Relaxed surfaces of Sc5Se5S2 (C2/m)

Miller indices refer to the conventional cell with roughly a = 12.5 Å, b = 3.7 Å, c = 11.4 Å, beta = 104.9°. A slab's termination, or an adsorbate's site, needn't be the most stable one. Unless it was free, the lattice is the bulk crystal's, which may come from another functional.

A (001) slab (2 S, 5 Sc and 5 Se atoms), relaxed in RPBE with the first 4 atoms held:
12
Lattice="3.7699 0 0 -1.8849 6.3283 0 0 0 24.5244" pbc="T T F"
S 1.885 5.206 10.37
Se 1.885 2.044 11.978
Sc 0 0.164 12.637
Se 0 4.853 13.596
Se 0 4.882 7.158
Sc 0 0.078 8.168
Se 1.885 2.005 8.344
Sc 0 3.584 9.49
Sc 1.885 3.088 14.515
Se 0 1.326 15.37
Sc 0 5.781 16.046
S 1.885 4.344 16.813

A (001) slab with H added as an adsorbate (1 H, 4 S, 10 Sc and 10 Se atoms), relaxed in RPBE with the first 16 atoms held:
25
Lattice="1.8849 6.3283 0 -7.5398 0 0 0 0 24.5244" pbc="T T F"
Se -3.77 4.882 5.908
Se 0 4.882 5.908
Sc -3.77 0.078 6.918
Sc 0 0.078 6.918
Se -5.655 2.005 7.094
Se -1.885 2.005 7.094
Sc -3.77 3.584 8.24
Sc 0 3.584 8.24
S -5.655 5.206 9.12
S -1.885 5.206 9.12
Se -5.655 2.044 10.728
Se -1.885 2.044 10.728
Sc -3.77 0.164 11.387
Sc 0 0.164 11.387
Se -3.77 4.853 12.346
Se 0 4.853 12.346
Sc -5.675 3.076 13.267
Sc -1.863 3.084 13.269
Se -3.78 1.288 14.004
Se 0.01 1.29 14.032
Sc -3.763 5.761 14.831
Sc -0.005 5.806 15.14
S -5.592 4.262 15.532
S -1.946 4.255 15.528
H -1.895 0.581 16.59

A (001) slab with H added as an adsorbate (1 H, 4 S, 10 Sc and 10 Se atoms), relaxed in RPBE with the first 16 atoms held:
25
Lattice="1.8849 6.3283 0 -7.5398 0 0 0 0 24.5244" pbc="T T F"
Se -3.77 4.882 5.908
Se 0 4.882 5.908
Sc -3.77 0.078 6.918
Sc 0 0.078 6.918
Se -5.655 2.005 7.094
Se -1.885 2.005 7.094
Sc -3.77 3.584 8.24
Sc 0 3.584 8.24
S -5.655 5.206 9.12
S -1.885 5.206 9.12
Se -5.655 2.044 10.728
Se -1.885 2.044 10.728
Sc -3.77 0.164 11.387
Sc 0 0.164 11.387
Se -3.77 4.853 12.346
Se 0 4.853 12.346
Sc -5.815 3.041 13.441
Sc -1.739 3.068 13.423
Se -0.06 1.083 14.09
Se -3.746 1.268 14.074
H -0.012 3.554 14.387
Sc -3.73 5.751 14.807
Sc -0.005 5.457 14.916
S -5.518 4.28 15.716
S -2.011 4.288 15.756

A (001) slab with H added as an adsorbate (1 H, 4 S, 10 Sc and 10 Se atoms), relaxed in RPBE with the first 16 atoms held:
25
Lattice="1.8849 6.3283 0 -7.5398 0 0 0 0 24.5244" pbc="T T F"
Se -3.77 4.882 5.908
Se 0 4.882 5.908
Sc -3.77 0.078 6.918
Sc 0 0.078 6.918
Se -5.655 2.005 7.094
Se -1.885 2.005 7.094
Sc -3.77 3.584 8.24
Sc 0 3.584 8.24
S -5.655 5.206 9.12
S -1.885 5.206 9.12
Se -5.655 2.044 10.728
Se -1.885 2.044 10.728
Sc -3.77 0.164 11.387
Sc 0 0.164 11.387
Se -3.77 4.853 12.346
Se 0 4.853 12.346
Sc -5.616 3.041 13.177
Sc -1.92 3.13 13.326
Se -0.019 1.307 13.829
Se -3.749 1.236 14.047
Sc -4.02 5.783 15.041
Sc 0.218 5.764 15.017
S -5.661 3.945 15.465
S -1.898 4.412 15.565
H -0.011 0.08 16.135

A (001) slab with OH added as an adsorbate (1 H, 1 O, 4 S, 10 Sc and 10 Se atoms), relaxed in RPBE with the first 16 atoms held:
26
Lattice="1.8849 6.3283 0 -7.5398 0 0 0 0 24.5244" pbc="T T F"
Se -3.77 4.882 5.908
Se 0 4.882 5.908
Sc -3.77 0.078 6.918
Sc 0 0.078 6.918
Se -5.655 2.005 7.094
Se -1.885 2.005 7.094
Sc -3.77 3.584 8.24
Sc 0 3.584 8.24
S -5.655 5.206 9.12
S -1.885 5.206 9.12
Se -5.655 2.044 10.728
Se -1.885 2.044 10.728
Sc -3.77 0.164 11.387
Sc 0 0.164 11.387
Se -3.77 4.853 12.346
Se 0 4.853 12.346
Sc -5.683 3.094 13.27
Sc -1.854 3.095 13.259
Se -3.778 1.287 13.989
Se 0.01 1.292 14.022
Sc -3.762 5.758 14.819
Sc -0.005 5.89 15.272
S -5.586 4.267 15.533
S -1.951 4.251 15.53
O -1.904 0.498 16.885
H -1.94 1.349 17.338

A (001) slab (4 S, 10 Sc and 10 Se atoms), relaxed in RPBE with the first 16 atoms held:
24
Lattice="1.8849 6.3283 0 -7.5398 0 0 0 0 24.5244" pbc="T T F"
Se -3.77 4.882 5.908
Se 0 4.882 5.908
Sc -3.77 0.078 6.918
Sc 0 0.078 6.918
Se -5.655 2.005 7.094
Se -1.885 2.005 7.094
Sc -3.77 3.584 8.24
Sc 0 3.584 8.24
S -5.655 5.206 9.12
S -1.885 5.206 9.12
Se -5.655 2.044 10.728
Se -1.885 2.044 10.728
Sc -3.77 0.164 11.387
Sc 0 0.164 11.387
Se -3.77 4.853 12.346
Se 0 4.853 12.346
Sc -5.657 3.088 13.263
Sc -1.88 3.084 13.262
Se -3.772 1.333 14.126
Se 0.004 1.326 14.121
Sc -3.766 5.786 14.795
Sc -0.002 5.786 14.794
S -5.658 4.35 15.562
S -1.881 4.343 15.561

A (31-1) slab (8 S, 20 Sc and 20 Se atoms), relaxed in r2SCAN:
48
Lattice="8.3798 0 0 3.7174 11.0337 0 0 0 25.0186" pbc="T T F"
S 5.098 2.476 7.368
Se 8.589 4.094 8.018
Se 8.595 0.786 8.06
Sc 2.622 2.522 8.103
Se 3.416 5.352 8.2
Sc 5.992 4.641 8.294
Sc 5.969 0.363 8.454
Se 7.07 10.819 8.483
Se 6.789 7.272 8.589
Sc 9.424 6.564 8.735
S 10.54 8.965 9.023
Sc 4.761 9.472 9.214
Sc 8.334 2.433 10.396
S 2.543 2.705 10.529
Se 6.127 4.275 10.858
Sc 3.526 5.027 10.897
Se 6.051 0.962 10.957
Sc 3.432 0.364 11.094
Se 9.493 6.037 11.202
Sc 6.979 6.892 11.281
Se 4.382 7.579 11.419
Se 4.51 10.919 11.372
Sc 10.553 9.348 11.696
S 7.972 9.157 11.992
S 8.474 2.916 13.026
Sc 5.894 2.725 13.323
Se 3.556 1.154 13.647
Se 3.685 4.494 13.6
Sc 9.467 5.181 13.738
Se 6.953 6.036 13.817
Sc 0.917 0.675 13.924
Se 6.678 0.078 14.062
Sc 4.541 7.046 14.121
Se 10.32 7.798 14.161
S 5.524 9.368 14.49
Sc 8.113 9.64 14.622
Sc 3.306 2.601 15.804
S 5.907 3.108 15.996
Sc 7.022 5.51 16.284
Se 9.657 4.801 16.429
Se 0.997 1.254 16.536
Sc 6.76 0.677 16.565
Sc 10.454 7.432 16.724
Se 4.651 6.721 16.818
Sc 5.445 9.551 16.915
Se 4.134 0.253 16.958
Se 7.858 7.98 17
S 11.348 9.597 17.65

A (101) slab (6 S, 15 Sc and 15 Se atoms), relaxed in r2SCAN with the first 12 atoms held:
36
Lattice="3.7237 0 0 0 18.9417 0 0 0 25.2279" pbc="T T F"
Se 1.862 17.768 11.079
S 0 2.248 11.363
Se 0 5.712 11.899
Sc 1.862 7.605 12.435
Sc 0 0 12.614
Sc 1.862 3.582 12.622
Se 0 9.471 12.614
Sc 1.862 15.36 12.606
Sc 1.862 11.337 12.793
Se 0 13.229 13.329
S 0 16.694 13.865
Se 1.862 1.174 14.149
Se 0 12.236 7.613
S 1.862 16.113 7.708
Se 1.862 0.718 8.199
Se 1.862 4.47 8.589
Sc 1.862 13.798 8.752
Sc 0 2.448 8.866
Sc 0 17.294 8.927
Sc 0 6.262 9.333
Se 1.862 8.266 9.402
Sc 0 10.422 9.544
S 1.862 11.83 10.441
Se 0 14.978 10.474
Se 0 3.964 14.753
S 1.862 7.112 14.787
Sc 0 8.52 15.684
Se 1.862 10.675 15.825
Sc 0 12.68 15.895
Sc 0 1.648 16.301
Sc 0 16.494 16.362
Sc 1.862 5.144 16.475
Se 1.862 14.472 16.638
Se 1.862 18.224 17.029
S 1.862 2.829 17.52
Se 0 6.706 17.614

A (10-1) slab (12 S, 30 Sc and 30 Se atoms), relaxed in r2SCAN with the first 28 atoms held:
72
Lattice="7.4474 0 0 0 14.5815 0 0 0 29.0409" pbc="T T F"
Sc 0 6.383 12.164
Sc 3.724 6.383 12.164
Se 0 13.674 12.164
Se 3.724 13.674 12.164
Se 1.862 4.742 13.185
Se 5.586 4.742 13.185
Se 1.862 10.647 13.205
Se 5.586 10.647 13.205
Sc 0 2.635 13.312
Sc 3.724 2.635 13.312
Sc 1.862 13.317 14.004
Sc 5.586 13.317 14.004
S 1.862 1.254 14.52
S 5.586 1.254 14.52
S 0 7.413 14.521
S 3.724 7.413 14.521
Sc 0 9.931 15.037
Sc 3.724 9.931 15.037
Sc 1.862 6.032 15.728
Sc 5.586 6.032 15.728
Se 0 12.601 15.836
Se 3.724 12.601 15.836
Se 0 3.924 15.856
Se 3.724 3.924 15.856
Sc 1.862 2.284 16.877
Sc 5.586 2.284 16.877
Se 1.862 9.574 16.877
Se 5.586 9.574 16.877
Se 5.586 3.497 7.529
Se 3.801 7.712 7.497
Se 7.372 7.709 7.495
Se 3.73 0.195 8.422
Se 7.442 0.193 8.421
Sc 5.586 5.906 8.616
Sc 5.588 9.128 8.6
Sc 1.863 6.771 8.988
Sc 3.879 2.631 9.346
Sc 7.294 2.63 9.345
S 5.586 11.451 9.624
S 1.861 11.571 9.712
S 0.155 5.086 9.929
S 3.569 5.086 9.93
Sc 5.586 14.025 10.117
Sc 1.863 14.084 10.11
Se 5.586 7.918 10.9
Se 1.861 2.081 11.094
Se 5.587 2.02 11.215
Se 1.863 8.069 11.179
Sc 0.056 11.089 11.339
Sc 3.666 11.081 11.334
Sc 1.92 12.167 17.707
Sc 5.529 12.159 17.702
Se 7.446 6.646 17.826
Se 3.722 0.597 17.862
Se 3.724 6.585 17.947
Se 0 0.748 18.141
Sc -0.001 9.223 18.924
Sc 3.723 9.164 18.931
S 2.016 3.581 19.111
S 5.43 3.581 19.112
S 3.725 11.677 19.329
S 0 11.797 19.417
Sc 1.707 6.035 19.695
Sc 5.739 6.036 19.696
Sc 3.723 1.895 20.053
Sc -0.001 2.761 20.425
Sc 7.445 14.12 20.441
Se 1.856 8.472 20.619
Se 5.591 8.473 20.62
Se 1.785 0.955 21.544
Se 5.661 0.957 21.546
Se 0 5.17 21.512

A (20-3) slab (12 S, 30 Sc and 30 Se atoms), relaxed in r2SCAN with the first 26 atoms held:
72
Lattice="7.4474 0 0 1.8619 19.2663 0 0 0 25.6024" pbc="T T F"
Se 1.862 16.08 11.017
Se 5.586 16.08 11.017
Se 3.724 12.89 11.286
Se 7.447 12.89 11.286
S 1.862 9.432 11.772
S 5.586 9.432 11.772
Se 1.862 5.723 12.213
Se 5.586 5.723 12.213
Sc 3.724 7.798 12.604
Sc 7.447 7.798 12.604
Sc 3.724 15.283 12.715
Sc 7.447 15.283 12.715
Sc 3.724 3.882 12.801
Sc 7.447 3.882 12.801
Sc 1.862 11.748 12.888
Sc 5.586 11.748 12.888
Sc 1.862 19.233 12.998
Sc 5.586 19.233 12.998
Se 1.862 2.042 13.39
Se 5.586 2.042 13.39
S 3.724 17.599 13.831
S 7.447 17.599 13.831
Se 1.862 14.141 14.316
Se 5.586 14.141 14.316
Se 3.724 10.952 14.585
Se 7.447 10.952 14.585
Se 5.586 2.519 7.809
Se 1.859 18.117 7.764
Se 5.588 18.116 7.764
S 3.723 14.488 8.192
S 7.447 14.457 8.16
Se 3.713 10.86 8.495
Se 7.459 10.851 8.495
Sc 7.448 16.809 9.112
Sc 3.891 1.028 9.222
Sc 7.28 1.028 9.222
Se 3.769 7.086 9.229
Se 7.402 7.085 9.234
Sc 1.87 13.079 9.177
Sc 5.575 13.086 9.179
Sc 3.724 16.885 9.156
Sc 1.861 9.102 9.296
Sc 5.586 9.157 9.296
Sc 5.586 4.706 9.559
Sc 1.862 5.265 9.743
S 3.542 3.414 10.265
S 7.629 3.414 10.265
Se 1.862 0.024 10.751
Se 7.447 19.178 10.854
Se 5.586 7.853 14.749
Se 1.862 7.741 14.852
S 3.542 4.351 15.337
S 7.629 4.351 15.337
Sc 1.861 2.5 15.86
Sc 5.585 3.059 16.043
Sc 3.724 17.93 16.306
Sc 7.446 17.874 16.306
Se 3.77 0.68 16.368
Se 7.402 0.679 16.373
Sc 3.891 6.737 16.381
Sc 7.28 6.737 16.381
Sc 1.862 10.146 16.446
Sc 7.457 13.945 16.423
Sc 3.715 13.952 16.425
Sc 5.585 10.223 16.491
Se 1.873 16.171 17.108
Se 5.574 16.18 17.108
S 1.863 12.543 17.41
S 5.586 12.574 17.442
Se 5.585 5.246 17.793
Se 3.727 8.915 17.839
Se 7.445 8.915 17.839

A (10-2) slab (8 S, 20 Sc and 20 Se atoms), relaxed in r2SCAN with the first 14 atoms held:
48
Lattice="3.7237 0 0 0 24.6537 0 0 0 26.619" pbc="T T F"
Sc 0 2.18 11.657
Sc 1.862 5.703 11.998
Sc 0 9.571 12.85
Se 1.862 15.38 12.905
S 1.862 19.114 13.006
Se 0 22.605 13.026
Se 1.862 1.146 13.221
Sc 0 13.473 13.221
Se 0 4.341 13.417
S 1.862 7.833 13.437
Se 1.862 11.567 13.537
Sc 0 17.376 13.593
Sc 1.862 21.243 14.445
Sc 0 0.113 14.786
Se 0 9.341 7.548
Se 1.862 13.247 7.987
Sc 0 11.639 8.937
Sc 1.862 8.277 9.044
Se 0 20.919 9.96
Sc 1.862 14.918 10.155
Se 0 17.089 10.163
S 0 24.579 10.238
Se 1.862 3.529 10.409
Se 0 6.849 10.391
Sc 1.862 19.097 10.506
Se 1.862 10.24 10.679
S 0 13.343 10.814
Sc 1.862 23.047 10.926
Sc 1.862 3.834 15.334
Se 1.862 17.187 15.676
Sc 1.862 11.69 16.105
Se 1.862 23.406 16.128
Sc 1.862 7.813 16.16
Se 0 9.751 16.192
S 0 13.474 16.195
Se 0 20.378 16.207
S 0 2.227 16.29
Se 0 5.775 16.253
Sc 0 15.93 16.908
Sc 1.862 19.132 17.812
Sc 0 22.652 18.138
Sc 0 1.954 18.772
Sc 0 5.869 18.826
S 1.862 7.509 18.757
Se 0 17.557 18.909
S 1.862 21.256 19.137
Se 1.862 0.141 19.228
Se 1.862 3.894 19.343

A (51-5) slab (14 S, 35 Sc and 35 Se atoms), relaxed in r2SCAN with the first 30 atoms held:
84
Lattice="11.2109 0 0 5.3317 13.5718 0 0 0 26.7446" pbc="T T F"
S 12.13 9.794 11.305
Sc 14.689 10.273 11.541
Sc 8.208 4.992 11.685
Sc 11.426 7.365 11.765
Sc 4.946 2.084 11.909
S 7.504 2.563 12.145
Se 10.786 4.748 12.479
Se 13.967 12.821 12.496
Sc 0 0 12.566
Se 2.575 0.751 12.636
Se 2.666 6.786 12.566
Se 5.756 8.824 12.654
S 9.038 11.009 12.987
Sc 11.597 11.488 13.223
Sc 5.116 6.207 13.367
Sc 8.334 8.58 13.447
Sc 1.854 3.299 13.591
S 4.412 3.778 13.827
Se 5.544 0.464 14.178
Sc 8.119 1.215 14.248
Se 7.694 5.963 14.161
Se 10.785 8.001 14.248
Se 10.694 1.966 14.318
Se 13.875 10.039 14.336
S 5.946 12.224 14.669
Sc 8.505 12.702 14.906
Sc 13.235 7.421 15.049
Sc 5.242 9.795 15.129
Sc 9.972 4.514 15.273
S 12.531 4.992 15.509
Se 5.526 10.888 7.052
Se 11.895 9.317 7.345
Se 3.935 4.97 7.605
Sc 14.335 10.039 7.738
S 7.381 7.38 7.771
Sc 6.446 5.057 8.513
S 2.356 0.364 8.636
Sc 3.567 2.556 8.588
Sc 9.73 7.914 8.601
Se 13.857 12.315 8.797
Sc 5.376 12.992 8.764
Se 6.019 2.277 9.014
Sc 6.49 9.396 8.971
Se 8.936 10.462 8.954
Se 8.899 4.364 9.103
Se 11.914 6.345 9.274
Sc 11.457 11.061 9.272
S 4.023 8.626 9.538
Sc 3.273 6.091 9.997
Sc 11.177 3.868 10.123
S 10.539 1.351 10.322
Sc 7.965 0.872 10.375
Sc 8.407 12.443 10.737
Se 2.623 3.539 10.787
Se 5.857 11.52 10.825
Se 5.755 5.588 10.884
Se 10.96 13.103 10.931
Se 8.87 7.613 11.067
Se 4.651 7.13 15.715
Se 2.488 1.721 15.857
Se 7.704 8.99 15.99
Se 10.835 11.15 15.98
Sc 5.028 2.586 16.112
Se 7.629 3.201 16.222
S 14.21 13.23 16.156
Sc 0.209 0.372 16.491
Sc 7.23 6.356 16.782
Sc 10.264 8.543 16.897
Sc 13.396 10.9 16.974
S 9.62 6.108 17.252
Sc 1.687 3.555 17.468
Se 12.793 8.247 17.628
Se 7.63 12.437 17.675
Se 4.59 10.156 17.795
Sc 7.956 0.998 17.98
S 5.455 1.084 18.024
Se 3.95 4.579 18.086
Sc 4.1 7.392 18.141
Se 10.638 2.284 18.151
Sc 10.275 12.184 18.296
Sc 7.173 9.796 18.358
S 6.452 7.389 18.947
Se 9.616 9.757 19.225
Se 12.809 12.209 19.184

A (10-1) slab (6 S, 15 Sc and 15 Se atoms), relaxed in r2SCAN with the first 12 atoms held:
36
Lattice="3.7237 0 0 0 14.5815 0 0 0 28.0199" pbc="T T F"
Se 1.862 4.264 12.184
Se 1.862 12.941 12.164
Sc 0 10.833 12.291
Sc 1.862 6.934 12.983
S 0 1.03 13.5
S 1.862 9.452 13.499
Sc 0 3.548 14.016
Sc 1.862 14.23 14.707
Se 0 6.218 14.815
Se 0 12.123 14.835
Se 1.862 3.191 15.856
Sc 1.862 10.482 15.856
Se 0 2.234 7.103
Se 0 8.581 7.457
Sc 1.862 0.606 7.918
S 0 13.442 8.524
S 1.862 5.14 8.595
Sc 0 10.893 8.571
Sc 1.862 7.629 9.148
Sc 0 3.699 9.38
Se 1.862 10.317 10.214
Se 1.862 1.668 10.259
Se 0 7.355 11.103
Sc 0 14.519 11.154
Sc 1.862 6.418 16.831
Se 0 0.222 16.911
Se 0 8.79 17.038
Sc 0 2.806 17.87
S 1.862 11.804 17.952
S 0 5.434 18.35
Sc 1.862 14.203 18.908
Sc 0 7.68 19.39
Sc 0 10.99 19.42
Se 1.862 2.194 19.569
Se 1.862 9.214 20.506
Se 0 13.294 20.573

A (111) slab (16 S, 40 Sc and 40 Se atoms), relaxed in r2SCAN:
96
Lattice="11.9783 0 0 1.8931 12.8985 0 0 0 28.1521" pbc="T T F"
Se 9.655 11.442 7.584
Se 5.948 2.199 7.688
Se 7.129 8.541 7.689
Sc 3.132 12.254 7.822
S 5.534 12.327 7.851
S 4.688 5.798 7.98
Se 11.517 1.205 8.148
Se 11.579 7.835 8.186
Sc 7.373 10.799 8.912
Sc 7.777 0.744 8.971
Sc 9.114 7.521 9.113
Sc 6.102 4.313 9.192
Sc 5.154 7.67 9.333
Sc 11.424 10.233 9.265
Sc 4.085 1.384 9.388
Se 2.257 10.51 9.402
Sc 11.048 3.374 9.552
Se 1.548 4.131 9.6
Se 8.311 3.035 10.343
S 10.327 5.668 10.348
Sc 12.722 6.53 10.398
S 11.277 12.409 10.538
Se 9.169 9.603 10.643
Se 5.921 0.002 10.677
Sc 11.855 0.038 10.66
Se 7.016 6.418 10.696
Se 5.555 9.923 10.983
S 3.304 7.147 11.136
S 2.357 0.694 11.186
Se 4.589 3.429 11.155
Se 12.276 8.918 11.656
Se 11.285 2.369 11.865
Sc 1.932 3.119 12.211
Sc 2.956 9.461 12.249
Sc 6.717 2.042 12.368
Sc 7.52 8.467 12.412
Sc 5.065 5.749 12.509
Sc 5.98 12.116 12.511
Sc 9.71 4.568 12.606
Sc 10.686 11.096 12.64
Se 12.406 5.345 12.965
Se 13.415 11.727 13.053
S 9.293 6.959 13.589
S 8.397 0.556 13.654
Se 7.146 4.285 13.757
Se 8.075 10.762 13.767
Sc 11.719 7.741 13.981
Se 4.907 1.211 14.058
Se 5.703 7.728 14.094
Sc 10.869 1.199 14.171
Se 3.464 4.654 14.396
Se 4.428 11.075 14.386
S 2.213 8.383 14.498
S 1.317 1.98 14.563
Se 11.066 10.11 15.099
Se 10.182 3.594 15.187
Sc 0.899 4.371 15.546
Sc 1.817 10.741 15.512
Sc 5.545 3.19 15.643
Sc 6.523 9.721 15.641
Sc 3.09 0.472 15.74
Sc 3.893 6.897 15.784
Sc 8.678 5.82 15.941
Sc 9.547 12.376 15.903
Se 11.303 6.57 16.287
Se 10.312 0.021 16.496
S 7.306 1.792 17.016
Se 6.021 5.51 16.997
S 8.253 8.245 16.966
Se 6.948 11.915 17.169
Se 3.594 2.522 17.456
Se 4.689 8.937 17.475
Sc 10.733 8.901 17.492
Se 3.334 12.235 17.509
S 13.204 9.428 17.615
Sc 9.866 2.409 17.755
S 12.261 3.271 17.804
Se 2.299 5.904 17.809
Se 9.062 4.809 18.552
Sc 11.54 5.565 18.6
Se 10.246 11.327 18.75
Sc 5.456 1.269 18.819
Sc 6.525 7.555 18.764
Sc 13.057 11.605 18.887
Sc 1.495 1.418 19.039
Sc 4.507 4.626 18.96
Sc 2.833 8.195 19.181
Sc 5.13 11.039 19.24
Se 11.009 1.104 19.966
Se 11.071 7.734 20.005
S 5.922 3.141 20.173
S 6.969 9.511 20.301
Sc 9.371 9.584 20.33
Se 3.481 0.398 20.463
Se 4.662 6.74 20.464
Se 2.848 10.396 20.568

A (20-3) slab (6 S, 15 Sc and 15 Se atoms), relaxed in r2SCAN with the first 14 atoms held:
36
Lattice="3.7237 0 0 1.8619 19.2663 0 0 0 25.3337" pbc="T T F"
Se 1.862 0.003 10.749
Se 1.862 16.08 11.017
Se 3.724 12.89 11.286
S 1.862 9.432 11.772
Se 1.862 5.723 12.213
Sc 3.724 7.798 12.604
Sc 3.724 15.283 12.715
Sc 3.724 3.882 12.801
Sc 1.862 11.748 12.888
Sc 1.862 19.233 12.998
Se 1.862 2.042 13.39
S 3.724 17.599 13.831
Se 1.862 14.141 14.316
Se 3.724 10.952 14.585
Se 1.862 18.106 7.729
Se 1.862 2.723 7.753
S 3.724 14.476 8.196
Se 3.724 10.763 8.53
Sc 3.724 1.232 8.941
Sc 3.724 16.942 9.133
Sc 1.862 13.125 9.187
Se 3.724 6.975 9.28
Sc 1.862 9.038 9.305
Sc 1.862 4.75 9.569
S 3.724 3.308 10.472
Se 1.862 7.828 14.711
S 3.724 4.255 15.798
Sc 1.862 2.476 15.925
Sc 3.724 6.814 16.143
Sc 3.724 17.786 16.314
Se 3.724 0.533 16.385
Sc 1.862 10.157 16.449
Sc 3.724 13.875 16.418
Se 1.862 16.063 17.143
S 1.862 12.482 17.441
Se 3.724 8.791 17.807

A (311) slab (8 S, 20 Sc and 20 Se atoms), relaxed in r2SCAN with the first 18 atoms held:
48
Lattice="8.3798 0 0 0.3017 11.9745 0 0 0 24.756" pbc="T T F"
Se 2.618 0.584 10.386
S 7.558 2.426 10.548
Sc 4.962 2.127 10.611
Sc 6.08 6.729 10.958
Se 3.458 7.277 11.36
Se 2.741 3.602 11.802
Sc 0.12 4.15 12.205
S 7.022 8.453 12.615
Sc 1.238 8.753 12.551
Se 3.581 10.295 12.776
Se 6.049 4.892 12.857
Sc 6.199 10.879 12.857
Se 0.438 11.463 12.937
S 5.076 1.33 13.098
Sc 2.48 1.031 13.162
Sc 3.598 5.633 13.508
Se 0.976 6.182 13.911
Se 0.259 2.507 14.353
S 3.666 10.726 7.303
Se 8.243 0.32 7.574
Se 5.03 1.784 7.64
Se 2.502 7.144 7.625
Sc 6.033 11.226 7.84
Sc 2.462 1.083 7.919
S 1.49 3.47 7.88
Sc 7.435 2.886 8.202
Se 6.117 8.385 8.521
Sc 0.244 7.827 8.657
Sc 3.557 8.993 9.13
Se 5.285 4.664 9.245
Sc 2.675 5.141 9.463
S 1.164 9.562 10.07
Sc 0.049 0.025 10.313
Se 0.185 5.952 10.302
Se 6.088 11.41 10.343
Sc 7.025 7.535 14.965
Sc 6.323 3.643 15.205
S 4.489 7.36 15.178
Sc 3.515 9.663 15.238
Se 0.907 9.139 15.5
Sc 8.541 11.832 15.509
Sc 4.669 0.948 15.602
Se 3.694 3.676 15.602
Se 6.093 10.458 15.577
S 2.384 0.132 15.774
Sc 1.219 4.475 15.765
Se 7.381 5.481 16.733
Se 6.717 1.618 16.976

A (51-5) slab (14 S, 35 Sc and 35 Se atoms), relaxed in r2SCAN with the first 30 atoms held:
84
Lattice="11.2109 0 0 5.3317 13.5718 0 0 0 26.657" pbc="T T F"
S 12.13 9.794 11.305
Sc 14.689 10.273 11.541
Sc 8.208 4.992 11.685
Sc 11.426 7.365 11.765
Sc 4.946 2.084 11.909
S 7.504 2.563 12.145
Se 10.786 4.748 12.479
Se 13.967 12.821 12.496
Sc 0 0 12.566
Se 2.575 0.751 12.636
Se 2.666 6.786 12.566
Se 5.756 8.824 12.654
S 9.038 11.009 12.987
Sc 11.597 11.488 13.223
Sc 5.116 6.207 13.367
Sc 8.334 8.58 13.447
Sc 1.854 3.299 13.591
S 4.412 3.778 13.827
Se 5.544 0.464 14.178
Sc 8.119 1.215 14.248
Se 7.694 5.963 14.161
Se 10.785 8.001 14.248
Se 10.694 1.966 14.318
Se 13.875 10.039 14.336
S 5.946 12.224 14.669
Sc 8.505 12.702 14.906
Sc 13.235 7.421 15.049
Sc 5.242 9.795 15.129
Sc 9.972 4.514 15.273
S 12.531 4.992 15.509
Se 5.559 11.148 7.055
Se 11.955 9.415 7.371
Se 11.878 2.51 7.556
Se 3.902 5.128 7.613
Sc 14.371 10.267 7.699
S 7.412 7.389 7.857
Sc 3.155 2.652 8.46
Sc 6.355 5.023 8.517
Sc 9.746 7.995 8.601
Sc 5.676 13.569 8.621
Se 13.783 12.494 8.75
S 2.766 0.198 8.841
Sc 6.451 9.54 8.889
Se 8.962 10.466 8.99
Se 5.742 2.339 9.057
Se 8.714 3.995 9.184
Se 11.844 6.372 9.264
Sc 11.484 11.14 9.283
S 4.004 8.737 9.466
Sc 11.221 3.728 9.825
Sc 3.234 6.165 9.96
Sc 7.949 1.168 10.181
S 10.552 1.373 10.543
Se 5.805 11.636 10.692
Se 2.604 3.607 10.818
Sc 8.412 12.358 10.85
Se 5.739 5.642 10.882
Se 10.996 13.125 10.978
Se 8.881 7.58 11.061
Se 4.643 7.127 15.72
Se 2.499 1.674 15.903
Se 7.701 9.073 15.986
Se 10.836 11.188 16.028
Sc 5.025 2.41 16.148
Se 7.565 3.287 16.079
Sc 11.364 0.415 16.448
S 14.17 13.228 16.41
Sc 13.42 10.74 16.733
Sc 7.216 6.48 16.755
Sc 10.243 8.581 16.883
S 9.596 6.143 17.238
Sc 1.786 3.582 17.448
Se 12.767 8.235 17.654
Sc 8.189 1.52 17.821
Se 4.518 10.159 17.844
Se 7.421 12.465 17.753
Se 10.674 2.445 18.14
Se 4.037 4.542 18.11
Sc 4.09 7.383 18.146
S 5.804 0.901 18.225
Sc 9.899 12.266 18.186
Sc 7.107 9.772 18.384
S 6.44 7.4 18.98
Se 9.609 9.893 19.245
